Relaxed surfaces of CuIr7SnBi4Te3Se8 (R3)

Miller indices refer to the conventional cell with roughly a = 9.0 Å, c = 21.7 Å. A slab's termination, or an adsorbate's site, needn't be the most stable one. Unless it was free, the lattice is the bulk crystal's, which may come from another functional.

A (01-12) slab (8 Bi, 2 Cu, 14 Ir, 16 Se, 2 Sn and 6 Te atoms), relaxed in r2SCAN with the first 24 atoms held:
48
Lattice="8.9085 0 0 0 8.9728 0 0 0 25.5718" pbc="T T F"
Te 2.225 5.607 10.319
Se 5.614 6.83 10.332
Bi 6.705 1.13 10.386
Se 1.238 2.229 10.435
Ir 0.168 0 11.077
Cu 4.546 4.486 11.132
Ir 0.102 4.397 11.227
Ir 4.437 8.898 11.23
Se 2.273 7.772 11.884
Te 3.415 2.184 11.984
Se 6.82 3.34 12.02
Bi 7.829 6.726 11.96
Se 5.592 0 13.568
Bi 0.059 1.117 13.552
Se 1.138 4.486 13.568
Te 4.544 5.668 13.563
Ir 2.244 6.702 14.224
Ir 6.645 2.267 14.319
Ir 2.333 2.36 14.349
Ir 6.72 6.781 14.424
Se 0.069 7.775 15.039
Bi 3.39 0 15.142
Se 4.547 3.459 15.065
Sn 7.836 4.486 15.149
Bi 4.494 5.905 7.136
Se 1.169 4.633 7.247
Se 5.625 0.124 7.293
Te 0.051 1.379 7.276
Ir 6.653 2.26 8.025
Ir 2.137 6.77 8.121
Ir 6.687 7.037 8.221
Ir 2.158 2.466 8.279
Se 4.459 3.417 8.412
Bi 7.784 4.593 8.745
Se 0.037 7.999 8.689
Sn 3.338 0.087 8.769
Te 6.818 1.163 16.733
Se 1.29 2.366 16.724
Bi 2.392 5.662 16.766
Se 5.814 6.779 16.855
Ir 4.811 4.488 17.182
Cu 0.313 8.75 17.282
Ir 0.089 4.458 17.442
Ir 4.606 0.009 17.451
Se 6.857 3.425 18.129
Bi 3.586 2.367 18.337
Se 2.531 7.967 18.265
Te 8.002 6.689 18.391

A (01-12) slab (8 Bi, 2 Cu, 14 Ir, 16 Se, 2 Sn and 6 Te atoms), relaxed in r2SCAN with the first 24 atoms held:
48
Lattice="8.9085 0 0 0 8.9728 0 0 0 25.6115" pbc="T T F"
Se 5.528 0 10.479
Te 0.025 1.182 10.474
Se 1.074 4.486 10.479
Bi 4.448 5.603 10.463
Ir 6.633 2.215 11.135
Ir 2.126 6.753 11.23
Ir 2.201 2.294 11.335
Ir 6.723 6.846 11.26
Se 4.459 3.289 11.95
Se 0.029 7.945 11.976
Sn 3.317 0 12.06
Bi 7.78 4.486 12.053
Bi 6.705 1.13 13.619
Te 2.225 5.607 13.552
Se 5.614 6.83 13.565
Se 1.238 2.229 13.668
Ir 0.168 0 14.31
Cu 4.546 4.486 14.365
Ir 0.102 4.397 14.46
Ir 4.437 8.898 14.463
Se 2.273 7.772 15.117
Te 3.415 2.184 15.217
Bi 7.829 6.726 15.193
Se 6.82 3.34 15.253
Te 6.492 0.984 7.147
Bi 2.173 5.448 7.223
Se 0.98 2.261 7.303
Se 5.524 6.571 7.384
Ir 4.533 4.461 8.116
Cu 8.807 0.144 8.163
Ir 4.541 8.74 8.281
Ir 8.883 4.307 8.36
Se 6.631 3.21 8.702
Bi 3.289 2.162 8.798
Te 7.796 6.631 8.82
Se 2.289 7.746 8.859
Bi 0.032 1.083 16.849
Se 1.152 4.458 16.908
Te 4.47 5.648 17.01
Se 5.533 8.946 16.956
Ir 2.131 6.745 17.295
Ir 6.552 2.214 17.396
Ir 2.368 2.288 17.471
Ir 6.728 6.786 17.574
Sn 7.615 4.443 18.066
Se 0.021 7.679 18.241
Se 4.469 3.244 18.276
Bi 3.222 8.908 18.504

A (11-20) slab (12 Bi, 3 Cu, 21 Ir, 24 Se, 3 Sn and 9 Te atoms), relaxed in r2SCAN with the first 28 atoms held:
72
Lattice="8.9085 0 0 -0.129 12.6434 0 0 0 28.0922" pbc="T T F"
Se 2.245 0.732 11.716
Se 4.449 3.887 11.719
Se 2.088 7.19 11.771
Se 4.361 10.235 11.889
Ir 0.082 0.078 12.843
Ir 8.806 6.397 12.828
Se 7.835 2.416 12.917
Bi 1.128 3.991 12.917
Cu 4.363 6.302 12.917
Se 7.771 8.738 12.917
Sn 1.073 10.319 12.917
Ir 4.221 12.569 12.917
Bi 4.46 2.4 14.034
Te 6.684 5.489 14.038
Bi 6.594 11.878 14.047
Te 4.365 8.733 14.099
Te 1.104 0.832 15.101
Ir 6.665 9.394 15.133
Se 3.152 11.927 15.146
Ir 6.782 3.167 15.184
Bi 1.079 7.13 15.157
Ir 2.189 9.594 15.211
Ir 2.185 3.198 15.277
Se 3.295 5.502 15.261
Se 6.635 7.054 16.203
Se -0.069 10.209 16.206
Se 6.607 0.869 16.258
Se -0.029 3.914 16.376
Se 6.606 6.373 7.363
Se 6.733 0.061 7.461
Bi 5.635 10.101 8.241
Se 3.376 2.197 8.409
Se 3.191 8.575 8.428
Ir 4.491 6.538 8.489
Ir 4.565 0.041 8.552
Ir 8.573 6.159 8.695
Cu 8.719 0.132 8.822
Sn 5.251 4.019 8.772
Bi 8.784 8.816 9.239
Te 0.022 2.697 9.278
Te 2.135 11.783 9.445
Bi 2.12 5.561 9.542
Ir 2.334 3.057 10.624
Ir 6.761 3.281 10.737
Te 5.478 7.235 10.697
Ir 2.193 9.455 10.663
Bi 5.685 0.805 10.767
Se 7.676 5.598 10.767
Ir 6.585 9.523 10.804
Se 7.718 11.785 10.851
Ir 4.386 0.147 17.312
Se 3.401 2.45 17.325
Sn 5.554 4.062 17.334
Se 3.301 8.743 17.341
Bi 5.473 10.372 17.32
Ir 8.773 6.217 17.395
Ir 4.414 6.425 17.357
Cu 8.668 12.579 17.433
Bi 0.009 8.681 18.543
Te -0.002 2.398 18.661
Te 2.145 12.05 18.746
Bi 2.196 5.702 18.853
Ir 2.401 3.052 19.389
Ir 2.454 9.624 19.378
Se 7.696 5.482 19.516
Ir 6.614 3.302 19.565
Ir 6.531 9.526 19.574
Se 7.619 11.694 19.631
Te 5.547 7.052 19.651
Bi 5.454 0.617 19.819
Se 4.45 3.347 20.558
Se 4.371 9.822 20.702

A (0001) slab (16 Bi, 4 Cu, 28 Ir, 32 Se, 4 Sn and 12 Te atoms), relaxed in r2SCAN with the first 42 atoms held:
96
Lattice="8.9728 0 0 0 15.5413 0 0 0 28.9548" pbc="T T F"
Bi 0 0 11.836
Bi 4.486 7.771 11.836
Ir 0 5.18 12.093
Ir 4.486 12.951 12.093
Ir 2.36 1.26 12.234
Ir 6.702 1.414 12.234
Ir 4.397 5.097 12.234
Ir 6.846 9.03 12.234
Ir 2.215 9.185 12.234
Ir 8.884 12.868 12.234
Se 4.486 2.59 12.753
Se 0 10.361 12.753
Bi 1.117 3.231 13.621
Bi 6.726 5.188 13.621
Bi 1.13 7.122 13.621
Bi 5.603 11.002 13.621
Bi 2.24 12.959 13.621
Bi 5.616 14.893 13.621
Se 2.344 0.03 14.477
Se 7.775 2.015 14.477
Se 3.34 5.726 14.477
Se 6.83 7.801 14.477
Se 3.289 9.786 14.477
Se 7.827 13.496 14.477
Sn 4.486 2.59 15.471
Sn 0 10.361 15.471
Cu 0 0 15.811
Cu 4.486 7.771 15.811
Ir 6.781 3.829 15.957
Ir 2.267 3.958 15.957
Ir 8.898 7.755 15.957
Ir 2.294 11.6 15.957
Ir 6.753 11.728 15.957
Ir 4.412 15.525 15.957
Se 0 5.18 16.376
Se 4.486 12.951 16.376
Te 1.12 2.011 17.226
Te 5.668 5.795 17.226
Te 2.184 7.735 17.226
Te 5.607 9.782 17.226
Te 1.182 13.565 17.226
Te 6.671 15.506 17.226
Se 3.008 4.547 7.236
Se 7.592 11.963 7.268
Se 3.452 0.085 7.444
Cu 3.178 2.324 7.727
Se 4.364 7.626 7.906
Sn 8.632 6.443 8.037
Sn 4.97 11.979 7.952
Se 8.731 15.356 7.987
Ir 2.215 6.247 8.681
Cu 8.866 10.548 8.744
Ir 6.977 13.75 8.878
Ir 1.904 14.918 9.145
Ir 4.069 9.673 9.242
Ir 6.341 6.997 9.258
Ir 8.355 1.539 9.641
Te 1.614 8.706 9.633
Te 6.618 9.65 9.728
Te 5.942 0.49 9.775
Te 1.857 2.155 9.867
Te 5.467 4.664 9.883
Te 1.075 12.545 9.923
Se 2.06 5.062 10.742
Se 7.64 3.443 10.945
Se 3.256 11.173 10.94
Se 6.628 12.709 10.912
Se 3.485 14.932 10.938
Se 8.035 7.161 10.999
Se 7.777 8.457 18.049
Se 3.282 0.679 18.097
Se 6.717 2.47 18.052
Se 3.426 4.558 18.068
Se 2.232 10.249 18.131
Se 7.924 12.329 18.096
Bi 0.042 5.132 19.118
Bi 4.483 12.975 19.177
Ir 4.441 2.542 19.265
Ir 8.934 10.326 19.309
Ir 6.767 6.662 19.449
Ir 4.491 10.258 19.389
Ir 2.093 14.331 19.407
Ir 8.9 2.49 19.471
Ir 2.406 6.454 19.473
Ir 6.872 14.299 19.478
Se 0.065 0.013 20.025
Se 4.539 7.861 20.028
Bi 5.615 4.499 20.705
Bi 0.367 7.974 20.685
Bi 1.092 12.262 20.916
Bi 5.564 0.686 20.976
Bi 2.284 2.56 20.996
Bi 6.727 10.413 20.977
Se 7.574 2.612 21.593
Se 2.903 5.24 21.579
Se 7.419 13.065 21.56

A (10-11) slab (8 Bi, 2 Cu, 14 Ir, 16 Se, 2 Sn and 6 Te atoms), relaxed in r2SCAN with the first 21 atoms held:
48
Lattice="8.9085 0 0 -4.3898 7.7519 0 0 0 29.0842" pbc="T T F"
Te -2.165 5.087 11.714
Bi 3.39 3.217 11.761
Bi 3.44 7.073 11.751
Se 0.069 2.439 12.678
Ir 2.244 1.153 13.081
Ir 6.72 1.362 13.133
Cu 0.156 5.102 13.099
Ir 4.621 5.128 13.227
Te 4.544 0.016 13.542
Se 5.757 3.227 14.537
Se 2.43 5.163 14.547
Se -3.252 7.089 14.509
Sn 7.836 0.625 15.423
Bi 2.315 2.551 15.405
Te -0.975 4.464 15.469
Se 0.158 7.714 16.213
Ir 4.687 2.461 16.726
Ir -2.056 6.495 16.695
Ir 2.255 6.416 16.753
Ir 0.047 2.542 16.875
Bi 4.577 5.125 17.247
Se 6.002 2.673 7.378
Bi 2.366 7.736 7.882
Te 3.455 1.942 8.045
Sn -0.953 5.732 8.416
Se 4.468 5.258 8.866
Ir 2.445 3.94 9.398
Ir 6.571 3.863 9.447
Ir 4.509 0.01 9.516
Ir -4.318 7.645 9.485
Bi 0.089 2.552 9.779
Se 1.242 5.762 10.701
Se 5.612 1.92 10.847
Se -2.16 7.628 10.85
Se 1.228 0.603 17.987
Se 6.792 2.464 18.133
Se 1.174 4.444 18.182
Te 2.412 7.648 18.975
Bi 3.422 1.864 19.115
Bi -1.042 5.759 19.119
Cu 0.159 0.011 20.065
Se 4.566 5.146 20.061
Ir 6.687 3.599 20.234
Ir 2.181 3.939 20.311
Ir 0.43 7.632 20.488
Te 0.059 2.502 21.066
Se 5.321 2.02 21.503
Se 1.239 5.737 21.666
